Relaxed structures: R-3m Ba3Nb2O8(0001) on R-3c CaCO3(0001)

3 cells of Ba3Nb2O8(0001) on 4 of CaCO3(0001), with [1-100] along [1-210]; the film is strained by −3.8% and −3.8% in the plane and +2.9% along its normal. The learned potential PET-MAD placed the film on the substrate, for up to three pairs of terminations. DFT then relaxed up to 6 Å on each side of the interface, with the rest of the substrate held and the rest of the film rigid, and the same atoms of each slab alone.

The strained slab of R-3m Ba3Nb2O8(0001) alone (27 Ba, 18 Nb and 72 O atoms), relaxed in r2SCAN+rVV10:
117
Lattice="-10.0129 0 0 5.0064 -8.6714 0 0 0 33.6" pbc="T T F"
Ba 0.187 -6.545 6.7
Ba -4.815 -3.656 6.701
Ba 0.187 -0.771 6.699
O -2.047 -7.851 7.272
O 2.436 -7.838 7.258
O -4.822 -6.851 7.255
O -7.053 -4.959 7.275
O -2.568 -4.949 7.265
O 0.186 -3.953 7.259
O -7.574 -2.057 7.258
O -2.052 -2.07 7.273
O -4.824 -1.066 7.263
Nb -3.15 -6.55 7.948
Nb 1.86 -3.655 7.948
Nb -3.15 -0.764 7.948
O 0.184 -6.532 9.171
O -4.819 -3.646 9.171
O 0.183 -0.759 9.17
Ba 3.533 -6.555 9.441
Ba -1.473 -3.661 9.44
Ba -6.484 -0.772 9.442
O -3.165 -6.545 9.808
O 1.85 -3.636 9.808
O -3.157 -0.745 9.809
Nb 0.191 -6.546 11.035
Nb -4.816 -3.655 11.035
Nb 0.191 -0.765 11.034
O -0.67 -8.018 11.707
O 4.353 -7.954 11.707
O 1.898 -6.558 11.703
O -5.677 -5.128 11.707
O -0.653 -5.063 11.707
O -3.108 -3.668 11.703
O -5.66 -2.173 11.707
O -0.67 -2.237 11.707
O -8.114 -0.777 11.703
Ba -3.146 -6.545 12.388
Ba 1.86 -3.654 12.388
Ba -3.146 -0.764 12.388
Ba 3.529 -6.546 13.89
Ba -1.477 -3.656 13.89
Ba -6.484 -0.765 13.89
O -3.953 -7.964 14.571
O 1.036 -8.029 14.571
O -1.514 -6.536 14.571
O -3.971 -5.138 14.571
O 1.053 -5.073 14.571
O -6.521 -3.646 14.571
O -3.953 -2.183 14.571
O 1.036 -2.248 14.571
O -1.514 -0.755 14.571
Nb 0.192 -6.546 15.25
Nb -4.814 -3.656 15.25
Nb 0.192 -0.765 15.25
O 3.523 -6.545 16.498
O -1.483 -3.655 16.498
O -6.49 -0.765 16.498
Ba -3.147 -6.545 16.801
Ba 1.86 -3.654 16.801
Ba -3.147 -0.764 16.801
O 0.19 -6.547 17.105
O -4.816 -3.657 17.105
O 0.19 -0.766 17.105
Nb 3.529 -6.546 18.352
Nb -1.478 -3.655 18.352
Nb -6.484 -0.765 18.352
O -2.322 -7.954 19.031
O 2.667 -8.018 19.031
O -4.777 -6.558 19.027
O -2.339 -5.128 19.031
O 2.684 -5.063 19.031
O 0.23 -3.668 19.027
O -7.345 -2.237 19.031
O -2.322 -2.173 19.031
O -4.777 -0.777 19.027
Ba 0.191 -6.545 19.713
Ba -4.815 -3.654 19.713
Ba 0.191 -0.764 19.713
Ba -3.146 -6.546 21.214
Ba 1.86 -3.656 21.214
Ba -3.146 -0.765 21.214
O -0.616 -7.964 21.895
O 4.374 -8.029 21.895
O 1.823 -6.536 21.895
O -5.622 -5.073 21.895
O -0.633 -5.138 21.895
O -3.183 -3.646 21.895
O -5.639 -2.248 21.895
O -0.616 -2.183 21.895
O -8.189 -0.755 21.895
Nb 3.529 -6.547 22.569
Nb -1.477 -3.656 22.569
Nb -6.483 -0.766 22.569
O -3.203 -6.554 23.779
O 1.803 -3.664 23.779
O -3.203 -0.773 23.779
Ba 0.211 -6.54 24.167
Ba -4.796 -3.65 24.167
Ba 0.211 -0.759 24.167
O 3.502 -6.561 24.432
O -1.504 -3.671 24.432
O -6.511 -0.781 24.432
Nb -3.15 -6.545 25.639
Nb 1.857 -3.655 25.639
Nb -3.15 -0.764 25.639
O -4.256 -7.837 26.326
O 1.301 -7.825 26.319
O -1.46 -6.869 26.28
O -3.706 -4.934 26.319
O 0.751 -4.947 26.326
O -6.467 -3.978 26.28
O -4.256 -2.056 26.326
O -8.712 -2.044 26.319
O -1.461 -1.088 26.28
Ba 3.526 -6.543 26.918
Ba -1.481 -3.653 26.918
Ba -6.487 -0.762 26.918

The interface (27 Ba, 28 C, 28 Ca, 18 Nb and 156 O atoms), relaxed in r2SCAN+rVV10:
257
Lattice="-10.0129 0 0 5.0064 -8.6714 0 0 0 56" pbc="T T F"
O -1.289 -7.001 7.074
O -3.792 -2.665 7.074
C -2.481 -7.444 7.171
O -5.22 -4.378 7.187
C -4.984 -3.108 7.171
O -7.723 -0.042 7.187
O -3.483 -6.641 7.36
O -5.986 -2.305 7.36
Ca -2.85 -4.539 8.131
Ca -5.353 -0.203 8.131
Ca -4.689 -8.437 8.387
Ca -7.192 -4.101 8.387
O 0.706 -4.651 9.333
O -1.798 -0.315 9.333
O 0.56 -6.883 9.511
C -0.003 -5.729 9.495
O -1.943 -2.547 9.511
C -2.506 -1.393 9.495
O -6.343 -5.82 9.661
O -1.275 -5.609 9.674
O -8.847 -1.484 9.661
O -3.778 -1.274 9.674
C -5.07 -5.79 9.855
O -4.438 -4.677 9.864
C -7.573 -1.455 9.855
O -6.941 -0.341 9.864
O -4.442 -6.893 10.02
O -6.945 -2.558 10.02
Ca 2.434 -7.308 10.988
Ca -0.069 -2.973 10.988
Ca -2.427 -7.146 11.134
Ca -4.93 -2.81 11.134
O -0.645 -7.553 12.495
O 4.361 -7.553 12.495
O -3.149 -5.454 12.495
O 1.858 -5.454 12.495
O -6.219 -4.336 12.495
C -2.503 -4.336 12.495
O -1.212 -4.336 12.495
C 2.503 -4.336 12.495
O -3.149 -3.218 12.495
O 1.858 -3.218 12.495
O -5.652 -1.118 12.495
O -0.645 -1.118 12.495
O -8.722 0 12.495
C -5.006 0 12.495
O -3.716 0 12.495
C 0 0 12.495
Ca -5.006 -5.781 13.893
Ca 0 -5.781 13.893
Ca -7.51 -1.445 13.893
Ca -2.503 -1.445 13.893
O -1.858 -8.344 15.292
O 3.149 -8.344 15.292
O -3.794 -7.226 15.292
C -2.503 -7.226 15.292
O 1.212 -7.226 15.292
C 2.503 -7.226 15.292
O -1.858 -6.108 15.292
O 3.149 -6.108 15.292
O -4.361 -4.008 15.292
O 0.645 -4.008 15.292
O -6.297 -2.89 15.292
C -5.006 -2.89 15.292
O -1.291 -2.89 15.292
C 0 -2.89 15.292
O -4.361 -1.773 15.292
O 0.645 -1.773 15.292
Ca -2.503 -4.336 16.691
Ca 2.503 -4.336 16.691
Ca -5.006 0 16.691
Ca 0 0 16.691
O -5.652 -6.899 18.089
O -0.645 -6.899 18.089
C -5.006 -5.781 18.089
O -3.716 -5.781 18.089
C 0 -5.781 18.089
O 1.291 -5.781 18.089
O -5.652 -4.663 18.089
O -0.645 -4.663 18.089
O -8.155 -2.563 18.089
O -3.149 -2.563 18.089
C -7.51 -1.445 18.089
O -6.219 -1.445 18.089
C -2.503 -1.445 18.089
O -1.212 -1.445 18.089
O -8.155 -0.327 18.089
O -3.149 -0.327 18.089
Ca -2.503 -7.226 19.488
Ca 2.503 -7.226 19.488
Ca -5.006 -2.89 19.488
Ca 0 -2.89 19.488
O -6.992 -3.25 20.626
O 1.185 -4.498 20.743
C 2.464 -4.403 20.74
O -1.218 -8.647 20.833
O -6.819 -5.456 20.839
O -9.28 -1.067 20.845
O -4.3 -1.091 20.812
C 0.063 -8.65 20.908
O -4.439 -7.513 20.871
O -1.282 -0.101 20.868
C 0.003 -0.005 20.866
C -2.481 -4.307 21.04
O -3.769 -4.245 20.967
O 0.716 -7.554 21.087
O -1.902 -5.463 21.053
O -1.784 -3.23 21.11
Ca -7.353 -1.591 22.131
Ca -5.034 -5.716 22.287
Ca 0.038 -5.663 22.425
Ca -2.62 -1.308 22.458
O -5.818 -3.636 23.293
O 1.097 -3.041 23.3
O -2.819 -8.43 23.358
O 3.71 -7.322 23.473
O -5.243 -1.499 23.454
C -4.922 -2.739 23.566
C -2.444 -7.264 23.728
C -0.128 -2.945 23.708
O -0.719 -1.802 23.721
C 2.47 -7.18 23.808
O 1.93 -6.008 23.76
O -3.35 -6.355 23.878
O -3.722 -3.062 23.893
O -1.218 -7.005 24.016
O 1.788 -8.216 24.142
O -0.736 -4.018 24.085
Ca -4.724 -8.596 24.664
Ca -7.453 -3.985 24.902
Ca -2.732 -4.647 25.399
Ca -5.239 -0.033 25.427
O -5.057 -4.913 25.852
O -8.752 -1.971 25.874
O -6.517 -2.024 25.9
C -7.635 -1.36 25.984
O -7.611 -0.079 26.079
O -5.393 -7.104 26.193
C -5.827 -5.907 26.179
O 2.95 -5.634 26.437
O -2.059 -4.476 27.588
O -0.041 -8.349 27.734
Ba 0.666 -5.759 28.031
Ba -5.17 -3.203 28.116
Ba -9.69 -0.121 28.204
O 0.11 -2.804 28.618
O -2.729 -1.784 28.685
O -4.779 -5.792 28.839
O -7.186 -1.542 28.8
O 2.787 -7.463 28.892
O -2.552 -7.388 29.012
Nb -1.635 -3.215 28.955
Nb -1.286 -8.659 29.156
O -7.338 -4.513 29.17
Nb -6.387 -6.033 29.65
O 0.424 -5.979 30.61
O -4.807 -3.264 30.656
O 0.215 -0.478 30.688
O -1.659 -3.644 30.784
Ba 1.646 -2.921 30.859
Ba -3.091 -0.242 30.945
Ba -3.155 -5.88 31.018
O -5.772 -0.09 30.952
O -6.083 -6.458 31.432
Nb 0.224 -5.978 32.463
Nb -4.808 -3.087 32.491
Nb -9.819 -0.172 32.509
O -3.954 -7.375 33.172
O 1.071 -7.442 33.176
O -1.497 -5.979 33.177
O -3.936 -4.551 33.176
O 1.052 -4.484 33.172
O -6.503 -3.088 33.177
O -8.942 -1.661 33.176
O -3.954 -1.594 33.172
O -1.497 -0.198 33.177
Ba -6.465 -5.97 33.858
Ba -1.458 -3.079 33.858
Ba -6.465 -0.189 33.858
Ba -3.129 -5.969 35.36
Ba -8.135 -3.078 35.36
Ba -3.129 -0.188 35.36
O -0.635 -7.451 36.04
O -5.659 -7.386 36.041
O 1.915 -5.959 36.041
O -5.642 -4.56 36.04
O -0.653 -4.496 36.041
O -3.091 -3.068 36.041
O -0.635 -1.67 36.04
O -5.659 -1.605 36.041
O -8.097 -0.178 36.041
Nb 0.209 -5.968 36.719
Nb -4.797 -3.078 36.719
Nb -9.804 -0.187 36.719
O -3.131 -5.974 37.967
O -8.137 -3.083 37.967
O -3.131 -0.193 37.967
Ba -6.465 -5.97 38.27
Ba -1.459 -3.079 38.27
Ba -6.465 -0.189 38.27
O 0.207 -5.969 38.575
O -4.799 -3.079 38.575
O -9.805 -0.188 38.575
Nb -3.128 -5.969 39.822
Nb -8.135 -3.079 39.822
Nb -3.128 -0.188 39.822
O -2.267 -7.442 40.501
O 2.721 -7.375 40.497
O -4.834 -5.979 40.501
O -7.273 -4.551 40.501
O -2.286 -4.484 40.497
O 0.172 -3.088 40.501
O -2.267 -1.661 40.501
O -7.292 -1.594 40.497
O -4.834 -0.198 40.501
Ba 0.21 -5.97 41.182
Ba -4.796 -3.079 41.182
Ba -9.803 -0.189 41.182
Ba -6.466 -5.969 42.684
Ba -1.46 -3.078 42.684
Ba -6.466 -0.188 42.684
O -3.973 -7.451 43.365
O 1.016 -7.386 43.365
O -1.422 -5.959 43.365
O 1.033 -4.56 43.365
O -3.991 -4.496 43.365
O -6.429 -3.068 43.365
O -3.973 -1.67 43.365
O -8.997 -1.605 43.365
O -1.422 -0.178 43.365
Nb -3.129 -5.968 44.039
Nb -8.135 -3.078 44.039
Nb -3.129 -0.187 44.039
O -6.502 -6.014 45.249
O -1.495 -3.124 45.249
O -6.502 -0.233 45.249
Ba 0.224 -5.955 45.636
Ba -4.783 -3.064 45.636
Ba -9.789 -0.174 45.636
O -3.155 -5.984 45.902
O -8.162 -3.094 45.902
O -3.155 -0.203 45.902
Nb -6.467 -5.972 47.109
Nb -1.461 -3.082 47.109
Nb -6.467 -0.191 47.109
O -0.896 -7.238 47.749
O -5.903 -4.348 47.749
O -0.896 -1.457 47.749
O -5.35 -7.259 47.788
O 1.874 -6.284 47.796
O -0.343 -4.369 47.788
O -3.133 -3.394 47.796
O -5.35 -1.478 47.788
O -8.139 -0.503 47.796
Ba -3.128 -5.973 48.388
Ba -8.134 -3.083 48.388
Ba -3.128 -0.192 48.388
